Relaxed crystal structures

SmPd3S4 (Pm-3n), relaxed in r2SCAN:
{"group": "Pm-3n", "cell": {"a": 6.706}, "sites": [["Sm", "2a", 0, 0, 0], ["Pd", "6c", 0.25, 0, 0.5], ["S", "8e", 0.25, 0.25, 0.25]]}

SmPd3Se4 (Pm-3n), relaxed in r2SCAN:
{"group": "Pm-3n", "cell": {"a": 7.021}, "sites": [["Sm", "2a", 0, 0, 0], ["Pd", "6c", 0.25, 0, 0.5], ["Se", "8e", 0.25, 0.25, 0.25]]}

LaPd3Te4 (Pm-3n), relaxed in r2SCAN:
{"group": "Pm-3n", "cell": {"a": 7.564}, "sites": [["La", "2a", 0, 0, 0], ["Pd", "6c", 0.25, 0, 0.5], ["Te", "8e", 0.25, 0.25, 0.25]]}

LaPt3S4 (Pm-3n), relaxed in LDA:
{"group": "Pm-3n", "cell": {"a": 6.615}, "sites": [["La", "2a", 0, 0, 0], ["Pt", "6c", 0.25, 0, 0.5], ["S", "8e", 0.25, 0.25, 0.25]]}

SmPt3Se4 (Pm-3n), relaxed in r2SCAN:
{"group": "Pm-3n", "cell": {"a": 7.004}, "sites": [["Sm", "2a", 0, 0, 0], ["Pt", "6c", 0.25, 0, 0.5], ["Se", "8e", 0.25, 0.25, 0.25]]}

SmPd3Te4 (Pm-3n), relaxed in r2SCAN:
{"group": "Pm-3n", "cell": {"a": 7.512}, "sites": [["Sm", "2a", 0, 0, 0], ["Pd", "6c", 0.25, 0, 0.5], ["Te", "8e", 0.25, 0.25, 0.25]]}

SmPt3S4 (Pm-3n), relaxed in r2SCAN:
{"group": "Pm-3n", "cell": {"a": 6.679}, "sites": [["Sm", "2a", 0, 0, 0], ["Pt", "6c", 0.25, 0, 0.5], ["S", "8e", 0.25, 0.25, 0.25]]}
